Relaxed structures: Pmn21 Ag3PS4(100) on Ibam Ba2ZnAs2(010)

1 cell of Ag3PS4(100) on 1 of Ba2ZnAs2(010), with [001] along [001]; the film is strained by +0.8% and +0.4% in the plane and −0.7% along its normal. The learned potential PET-MAD placed the film on the substrate, for up to three pairs of terminations. DFT then relaxed up to 6 Å on each side of the interface, with the rest of the substrate held and the rest of the film rigid, and the same atoms of each slab alone.

The interface (18 Ag, 16 As, 16 Ba, 6 P, 24 S and 8 Zn atoms), relaxed in r2SCAN+rVV10:
88
Lattice="6.543 0 0 0 6.8807 0 0 0 61.44" pbc="T T F"
Ba 3.272 1.462 6.729
Ba 6.541 5.43 6.726
As 0 2.061 7.178
As 3.267 4.833 7.177
Zn 1.639 3.448 8.623
Zn 4.907 3.45 8.624
As 3.272 2.05 10.009
As 0 4.838 10.01
Ba 0 1.338 10.466
Ba 3.27 5.554 10.467
Ba 3.272 2.097 13.412
Ba 0 4.784 13.412
As 0 1.385 13.835
As 3.272 5.495 13.835
Zn 1.636 0 15.281
Zn 4.907 0 15.281
As 3.272 1.385 16.726
As 0 5.495 16.726
Ba 0 2.097 17.149
Ba 3.272 4.784 17.149
Ba 3.272 1.343 20.13
Ba 0 5.537 20.13
As 0 2.055 20.553
As 3.272 4.826 20.553
Zn 1.636 3.44 21.999
Zn 4.907 3.44 21.999
As 3.272 2.055 23.445
As 0 4.826 23.445
Ba 0 1.343 23.868
Ba 3.272 5.537 23.868
Ba 0.058 4.8 26.81
Ba 3.335 2.173 26.852
As 0.065 1.417 27.262
As 3.36 5.491 27.26
Zn 1.75 0.039 28.633
Zn 4.945 0.063 28.663
As 0.111 5.451 29.977
As 3.31 1.371 30.079
Ba 0.086 2.022 30.689
Ba 3.378 4.906 30.746
Ag 0.122 5.689 32.43
S 4.284 2.545 32.857
S 0.746 3.536 33.955
S 4.591 5.652 34.074
P 5.201 3.639 34.288
Ag 2.095 5.551 34.641
Ag 5.422 0.388 35.811
Ag 2.231 2.945 36.065
S 4.761 2.866 36.147
S 1.398 0.518 36.259
S 1.312 4.518 37.913
S 4.13 6.496 37.929
P 2.089 6.434 37.962
Ag 5.333 4.303 38.208
S 1.444 0.566 39.647
Ag 2.278 3.03 39.663
Ag 5.552 0.191 40.053
S 4.718 2.654 40.065
S 0.849 3.732 41.732
P 5.35 3.7 41.731
S 4.48 5.568 41.734
Ag 1.905 6.045 41.733
Ag 5.556 0.189 43.413
S 4.723 2.654 43.401
S 1.447 0.566 43.82
Ag 2.282 3.029 43.8
Ag 5.166 4.06 45.487
S 1.211 4.532 45.484
P 2.078 6.401 45.488
S 4.121 6.374 45.488
S 1.444 0.566 47.155
Ag 2.278 3.03 47.17
Ag 5.552 0.191 47.561
S 4.718 2.654 47.572
S 0.849 3.732 49.239
P 5.35 3.7 49.238
S 4.48 5.568 49.241
Ag 1.905 6.045 49.24
S 4.689 2.653 50.91
Ag 5.332 0.17 51.183
Ag 2.231 2.885 51.272
S 1.347 0.47 51.358
Ag 5.051 4.527 52.484
S 1.085 4.508 52.863
P 1.919 6.407 53.134
S 3.941 6.484 53.415
Ag 1.316 2.547 54.12
S 0.982 0.309 54.75

The strained slab of Pmn21 Ag3PS4(100) alone (18 Ag, 6 P and 24 S atoms), relaxed in r2SCAN+rVV10:
48
Lattice="6.543 0 0 0 6.8807 0 0 0 35.84" pbc="T T F"
S 4.262 2.948 6.805
Ag 4.691 0.704 7.388
S 0.715 3.615 8.099
P 5.235 3.716 8.397
S 4.429 5.637 8.668
Ag 1.899 5.55 9.02
S 4.667 2.791 10.188
Ag 5.493 0.387 10.296
Ag 2.113 2.994 10.278
S 1.427 0.544 10.609
S 1.268 4.498 12.227
Ag 5.248 4.07 12.314
P 2.088 6.399 12.292
S 4.13 6.367 12.304
S 1.445 0.556 13.957
Ag 2.28 3.02 13.973
Ag 5.554 0.181 14.364
S 4.719 2.645 14.374
S 0.851 3.722 16.042
P 5.351 3.691 16.041
S 4.482 5.558 16.044
Ag 1.907 6.035 16.043
Ag 5.557 0.179 17.723
S 4.724 2.644 17.711
S 1.448 0.556 18.13
Ag 2.284 3.019 18.11
Ag 5.168 4.05 19.797
S 1.212 4.523 19.794
P 2.079 6.391 19.798
S 4.122 6.364 19.798
S 1.445 0.556 21.465
Ag 2.28 3.02 21.48
Ag 5.554 0.181 21.871
S 4.719 2.645 21.882
S 0.851 3.722 23.549
P 5.351 3.691 23.548
Ag 1.907 6.035 23.55
S 4.482 5.558 23.551
S 4.691 2.643 25.22
Ag 5.334 0.16 25.493
Ag 2.232 2.876 25.582
S 1.348 0.46 25.668
Ag 5.052 4.517 26.794
S 1.086 4.498 27.173
P 1.921 6.397 27.444
S 3.942 6.474 27.725
Ag 1.318 2.537 28.43
S 0.983 0.299 29.06
